Relaxed structures: I41/amd Sn(110) on Fd-3m SrPd2(111)

12 cells of Sn(110) on 6 of SrPd2(111), with [001] along [1-21]; the film is strained by +0.7% and +0.4% in the plane and −0.2% along its normal. The learned potential PET-MAD placed the film on the substrate, for up to three pairs of terminations. DFT then relaxed up to 6 Å on each side of the interface, with the rest of the substrate held and the rest of the film rigid, and the same atoms of each slab alone.

The interface (Pd72Sn72Sr36), relaxed in r2SCAN+rVV10:
180
Lattice="0 9.594 0 -16.6174 0 0 0 0 38.4" pbc="T T F"
Sr -16.615 3.2 6.658
Sr -11.076 3.2 6.658
Sr -5.537 3.2 6.658
Sr -13.845 7.997 6.658
Sr -8.306 7.997 6.658
Sr -2.767 7.997 6.658
Pd -15.244 0.793 8.272
Pd -12.453 0.796 8.271
Pd -9.705 0.793 8.272
Pd -6.914 0.796 8.271
Pd -4.166 0.793 8.272
Pd -1.375 0.796 8.271
Pd -13.849 3.214 8.27
Pd -8.31 3.214 8.27
Pd -2.771 3.214 8.27
Pd -15.222 5.593 8.271
Pd -12.474 5.59 8.272
Pd -9.683 5.593 8.271
Pd -6.935 5.59 8.272
Pd -4.144 5.593 8.271
Pd -1.396 5.59 8.272
Pd -11.079 8.011 8.27
Pd -5.54 8.011 8.27
Pd -0.001 8.011 8.27
Sr -11.08 3.199 9.998
Sr -5.541 3.199 9.998
Sr -0.002 3.199 9.998
Sr -13.849 7.996 9.998
Sr -8.31 7.996 9.998
Sr -2.771 7.996 9.998
Pd -13.846 1.6 10.517
Pd -8.307 1.6 10.517
Pd -2.768 1.6 10.517
Pd -11.077 6.397 10.517
Pd -5.537 6.397 10.517
Pd 0.002 6.397 10.517
Sr -11.082 -0.001 11.086
Sr -5.542 -0.001 11.086
Sr -0.003 -0.001 11.086
Sr -13.851 4.796 11.086
Sr -8.312 4.796 11.086
Sr -2.773 4.796 11.086
Pd -13.848 0 12.77
Pd -8.309 0 12.77
Pd -2.77 0 12.77
Pd -15.233 2.398 12.77
Pd -12.463 2.398 12.77
Pd -9.694 2.398 12.77
Pd -6.924 2.398 12.77
Pd -4.154 2.398 12.77
Pd -1.385 2.398 12.77
Pd -11.078 4.797 12.77
Pd -5.539 4.797 12.77
Pd 0 4.797 12.77
Pd -15.233 7.196 12.77
Pd -12.463 7.196 12.77
Pd -9.694 7.196 12.77
Pd -6.924 7.196 12.77
Pd -4.154 7.196 12.77
Pd -1.385 7.196 12.77
Sr -16.573 0.011 14.468
Sr -5.56 0.037 14.469
Sr -13.872 4.779 14.455
Sr -8.317 4.787 14.472
Sr -2.734 4.798 14.464
Sr -11.11 9.581 14.478
Pd -2.786 8.001 14.932
Pd -16.606 3.2 15.022
Pd -11.037 3.16 14.957
Pd -5.532 3.202 15.01
Pd -13.864 8.002 15.027
Pd -8.32 8.029 15.011
Sr -5.557 6.396 15.542
Sr -2.766 1.629 15.633
Sr -8.303 1.584 15.695
Sr -11.08 6.408 15.666
Sr -16.585 6.403 15.763
Sr -13.872 1.573 15.878
Pd -12.435 3.984 17.076
Pd -1.398 8.799 17.111
Pd -11.053 1.555 17.219
Pd -4.153 4.065 17.244
Pd -8.335 6.414 17.194
Pd -2.789 6.45 17.167
Pd -4.146 8.81 17.17
Pd -5.505 1.636 17.29
Pd -0.047 1.625 17.29
Pd -15.239 4.009 17.325
Pd -9.711 3.957 17.283
Pd -6.943 3.968 17.258
Pd -1.341 4.068 17.276
Pd -13.831 6.4 17.269
Pd -12.504 8.773 17.299
Pd -9.684 8.803 17.331
Pd -6.905 8.809 17.285
Pd -15.252 8.807 17.394
Sr -5.698 6.327 18.906
Sr -2.765 2.015 19.139
Sr -11.031 6.614 19.245
Sr -8.09 1.418 19.292
Pd -13.483 4.63 19.34
Sn -11.354 2.96 19.428
Pd -8.431 4.872 19.41
Sn -2.739 8.013 19.432
Pd -0.467 9.512 19.44
Pd -2.548 5.188 19.485
Sr -16.098 6.533 19.513
Pd -5.176 9.585 19.498
Pd -11.429 0.199 19.564
Sr -14.692 1.879 19.786
Sn -13.27 8.554 21.178
Sn -8.122 6.751 21.253
Sn -5.252 1.877 21.441
Sn -4.285 4.792 21.441
Sn -1.103 4.087 21.479
Sn -9.291 3.793 21.596
Sn -13.48 5.5 21.72
Sn -5.459 8.22 21.736
Sn -9.956 9.16 21.683
Sn -0.86 0.866 21.812
Sn -15.903 5.794 23.309
Sn -7.277 2.638 23.438
Sn -15.464 8.905 23.376
Sn -3.272 0.961 23.485
Sn -11.433 4.362 23.492
Sn -11.561 1.29 23.617
Sn -15.563 2.636 23.61
Sn -3.168 7.349 23.566
Sn -11.632 7.509 23.569
Sn -7.453 9.237 23.691
Sn -2.947 4.096 23.917
Sn -7.365 5.717 23.871
Sn -13.652 0.4 25.54
Sn -9.425 1.89 25.608
Sn -1.093 2.03 25.57
Sn -5.321 3.534 25.634
Sn -13.668 6.718 25.637
Sn -5.259 6.857 25.594
Sn -9.453 8.24 25.644
Sn -1.107 8.537 25.594
Sn -5.258 0.39 25.665
Sn -13.542 3.641 25.653
Sn -9.529 5.048 25.68
Sn -1.03 5.441 25.699
Sn -15.695 1.112 27.688
Sn -7.386 1.112 27.688
Sn -11.541 2.711 27.688
Sn -3.232 2.711 27.688
Sn -15.695 4.31 27.688
Sn -7.386 4.31 27.688
Sn -11.541 5.909 27.688
Sn -3.232 5.909 27.688
Sn -15.695 7.508 27.688
Sn -7.386 7.508 27.688
Sn -11.541 9.107 27.688
Sn -3.232 9.107 27.688
Sn -9.459 0.288 29.807
Sn -1.15 0.288 29.807
Sn -13.614 1.888 29.807
Sn -5.305 1.888 29.807
Sn -9.459 3.487 29.807
Sn -1.15 3.487 29.807
Sn -13.614 5.085 29.807
Sn -5.305 5.085 29.807
Sn -9.459 6.685 29.807
Sn -1.15 6.685 29.807
Sn -13.614 8.284 29.807
Sn -5.305 8.284 29.807
Sn -11.523 1.127 31.782
Sn -3.214 1.127 31.782
Sn -15.677 2.726 31.782
Sn -7.369 2.726 31.782
Sn -11.523 4.325 31.782
Sn -3.214 4.325 31.782
Sn -15.677 5.924 31.782
Sn -7.369 5.924 31.782
Sn -11.523 7.523 31.782
Sn -3.214 7.523 31.782
Sn -15.677 9.122 31.782
Sn -7.369 9.122 31.782

The strained slab of I41/amd Sn(110) alone (Sn72), relaxed in r2SCAN+rVV10:
72
Lattice="0 9.594 0 -16.6174 0 0 0 0 24" pbc="T T F"
Sn -9.121 0.932 6.868
Sn -0.812 0.929 6.87
Sn -13.276 2.53 6.87
Sn -4.967 2.529 6.868
Sn -9.121 4.13 6.869
Sn -0.813 4.126 6.87
Sn -13.276 5.727 6.869
Sn -4.968 5.727 6.869
Sn -9.121 7.327 6.868
Sn -0.812 7.324 6.87
Sn -13.275 8.925 6.869
Sn -4.967 8.925 6.868
Sn -11.366 0.972 8.815
Sn -3.059 0.973 8.815
Sn -15.521 2.566 8.816
Sn -7.212 2.573 8.815
Sn -11.367 4.17 8.816
Sn -3.059 4.171 8.815
Sn -15.521 5.763 8.816
Sn -7.213 5.771 8.815
Sn -11.366 7.368 8.815
Sn -3.059 7.369 8.815
Sn -15.52 8.962 8.815
Sn -7.213 8.969 8.814
Sn -13.521 0.729 10.922
Sn -5.213 0.724 10.922
Sn -9.367 2.326 10.922
Sn -1.059 2.322 10.922
Sn -13.521 3.927 10.923
Sn -5.213 3.922 10.922
Sn -9.367 5.524 10.923
Sn -1.059 5.52 10.923
Sn -13.521 7.125 10.922
Sn -5.213 7.12 10.923
Sn -9.367 8.722 10.922
Sn -1.059 8.719 10.922
Sn -15.725 1.072 13.003
Sn -7.416 1.072 13.003
Sn -11.57 2.671 13.003
Sn -3.262 2.671 13.003
Sn -15.725 4.27 13.003
Sn -7.416 4.27 13.003
Sn -11.57 5.869 13.003
Sn -3.262 5.869 13.003
Sn -15.725 7.468 13.003
Sn -7.416 7.468 13.003
Sn -11.57 9.067 13.003
Sn -3.262 9.067 13.003
Sn -9.489 0.249 15.122
Sn -1.18 0.249 15.122
Sn -13.643 1.848 15.122
Sn -5.335 1.848 15.122
Sn -9.489 3.446 15.122
Sn -1.18 3.446 15.122
Sn -13.643 5.046 15.122
Sn -5.335 5.046 15.122
Sn -9.489 6.644 15.122
Sn -1.18 6.644 15.122
Sn -13.643 8.244 15.122
Sn -5.335 8.244 15.122
Sn -11.553 1.087 17.097
Sn -3.244 1.087 17.097
Sn -15.707 2.686 17.097
Sn -7.398 2.686 17.097
Sn -11.553 4.285 17.097
Sn -3.244 4.285 17.097
Sn -15.707 5.884 17.097
Sn -7.398 5.884 17.097
Sn -11.553 7.483 17.097
Sn -3.244 7.483 17.097
Sn -15.707 9.082 17.097
Sn -7.398 9.082 17.097

The interface (Pd72Sn72Sr36), relaxed in r2SCAN+rVV10:
180
Lattice="0 9.594 0 -16.6174 0 0 0 0 38.4" pbc="T T F"
Pd -11.077 0.004 6.971
Pd -5.538 0.004 6.971
Pd 0.001 0.004 6.971
Pd -13.846 4.801 6.971
Pd -8.307 4.801 6.971
Pd -2.768 4.801 6.971
Sr -11.08 3.192 7.209
Sr -5.541 3.192 7.209
Sr -0.002 3.192 7.209
Sr -13.85 7.989 7.209
Sr -8.311 7.989 7.209
Sr -2.772 7.989 7.209
Pd -15.224 0.801 9.114
Pd -12.469 0.802 9.115
Pd -9.685 0.801 9.114
Pd -6.93 0.802 9.115
Pd -4.146 0.801 9.114
Pd -1.391 0.802 9.115
Pd -13.848 3.19 9.112
Pd -8.309 3.19 9.112
Pd -2.77 3.19 9.112
Pd -15.239 5.599 9.115
Pd -12.455 5.598 9.114
Pd -9.7 5.599 9.115
Pd -6.915 5.598 9.114
Pd -4.161 5.599 9.115
Pd -1.376 5.598 9.114
Pd -11.078 7.987 9.112
Pd -5.539 7.987 9.112
Pd 0 7.987 9.112
Sr -11.08 3.196 10.717
Sr -5.541 3.196 10.717
Sr -0.002 3.196 10.717
Sr -13.849 7.994 10.717
Sr -8.31 7.994 10.717
Sr -2.771 7.994 10.717
Pd -13.848 1.599 11.334
Pd -8.308 1.599 11.334
Pd -2.769 1.599 11.334
Pd -11.078 6.396 11.334
Pd -5.539 6.396 11.334
Pd 0 6.396 11.334
Sr -13.851 4.794 11.867
Sr -8.312 4.794 11.867
Sr -2.772 4.794 11.867
Sr -11.081 9.591 11.867
Sr -5.542 9.591 11.867
Sr -0.003 9.591 11.867
Pd -13.848 0 13.563
Pd -8.309 0 13.563
Pd -2.77 0 13.563
Pd -15.233 2.398 13.563
Pd -12.463 2.398 13.563
Pd -9.694 2.398 13.563
Pd -6.924 2.398 13.563
Pd -4.154 2.398 13.563
Pd -1.385 2.398 13.563
Pd -11.078 4.797 13.563
Pd -5.539 4.797 13.563
Pd 0 4.797 13.563
Pd -15.233 7.196 13.563
Pd -12.463 7.196 13.563
Pd -9.694 7.196 13.563
Pd -6.924 7.196 13.563
Pd -4.154 7.196 13.563
Pd -1.385 7.196 13.563
Sr -11.082 0 15.188
Sr -13.832 4.777 15.204
Sr -2.773 4.822 15.227
Sr -16.606 9.572 15.21
Sr -5.519 9.558 15.244
Sr -8.295 4.812 15.267
Pd -0.022 3.197 15.739
Pd -11.041 3.247 15.77
Pd -5.574 3.21 15.8
Pd -13.834 8.021 15.782
Pd -8.285 7.996 15.845
Pd -2.789 7.973 15.818
Sr -8.256 1.571 16.358
Sr -2.792 1.608 16.421
Sr -11.049 6.42 16.432
Sr -16.602 6.368 16.544
Sr -5.551 6.391 16.51
Sr -13.843 1.565 16.582
Pd -10.961 1.543 17.84
Pd -0.039 1.586 17.934
Pd -15.214 3.962 17.922
Pd -13.774 6.383 17.945
Pd -12.364 3.935 18.041
Pd -4.158 3.991 18.018
Pd -1.379 3.981 18.011
Pd -1.37 8.784 17.987
Pd -5.521 1.598 18.056
Pd -9.684 3.992 18.084
Pd -2.776 6.421 18.13
Pd -15.232 8.749 18.059
Pd -12.393 8.781 18.115
Pd -4.117 8.779 18.114
Pd -6.888 3.979 18.2
Pd -8.285 6.406 18.16
Pd -9.691 8.768 18.182
Pd -6.93 8.784 18.201
Sr -8.567 1.641 19.778
Sr -2.508 1.14 20.007
Sr -11.062 6.378 19.985
Sn -13.913 4.796 20.071
Sr -5.259 6.504 20.138
Sn -16.523 3.438 20.234
Sn -2.742 4.516 20.239
Sn -5.582 0.131 20.348
Sn -15.815 0.6 20.251
Sr -12.462 1.582 20.3
Sn -13.937 7.85 20.267
Sn -5.414 3.147 20.407
Sn -8.236 4.843 20.375
Sr -0.61 7.01 20.358
Sn -8.241 8.003 20.541
Sn -10.102 3.388 22.379
Sn -3.628 8.359 22.531
Sn -9.575 0.272 22.615
Sn -12.223 8.669 22.596
Sn -0.891 9.545 22.705
Sn -13.1 3.788 22.819
Sn -16.051 4.598 22.953
Sn -6.534 4.364 23.105
Sn -14.499 1.094 23.174
Sn -6.617 1.188 23.196
Sn -2.482 5.664 23.194
Sn -6.724 7.522 23.234
Sn -2.507 2.607 23.258
Sn -15.292 7.491 23.289
Sn -10.805 6.145 23.459
Sn -8.761 3.676 25.099
Sn -4.583 1.957 25.284
Sn -4.588 5.151 25.306
Sn -8.691 6.889 25.349
Sn -4.568 8.385 25.311
Sn -8.736 0.54 25.397
Sn -0.527 3.359 25.402
Sn -12.854 5.198 25.421
Sn -0.529 6.575 25.434
Sn -13.015 8.311 25.378
Sn -0.515 0.256 25.525
Sn -12.925 2.019 25.497
Sn -10.871 1.093 27.389
Sn -2.562 1.093 27.389
Sn -15.025 2.693 27.389
Sn -6.717 2.693 27.389
Sn -10.871 4.292 27.389
Sn -2.562 4.292 27.389
Sn -15.025 5.891 27.389
Sn -6.717 5.891 27.389
Sn -10.871 7.489 27.389
Sn -2.562 7.489 27.389
Sn -15.025 9.088 27.389
Sn -6.717 9.088 27.389
Sn -12.944 0.27 29.509
Sn -4.635 0.27 29.509
Sn -8.79 1.869 29.509
Sn -0.481 1.869 29.509
Sn -12.944 3.468 29.509
Sn -4.635 3.468 29.509
Sn -8.79 5.067 29.509
Sn -0.481 5.067 29.509
Sn -12.944 6.666 29.509
Sn -4.635 6.666 29.509
Sn -8.79 8.265 29.509
Sn -0.481 8.265 29.509
Sn -15.008 1.109 31.483
Sn -6.699 1.109 31.483
Sn -10.853 2.708 31.483
Sn -2.545 2.708 31.483
Sn -15.008 4.306 31.483
Sn -6.699 4.306 31.483
Sn -10.853 5.906 31.483
Sn -2.545 5.906 31.483
Sn -15.008 7.505 31.483
Sn -6.699 7.505 31.483
Sn -10.853 9.104 31.483
Sn -2.545 9.104 31.483
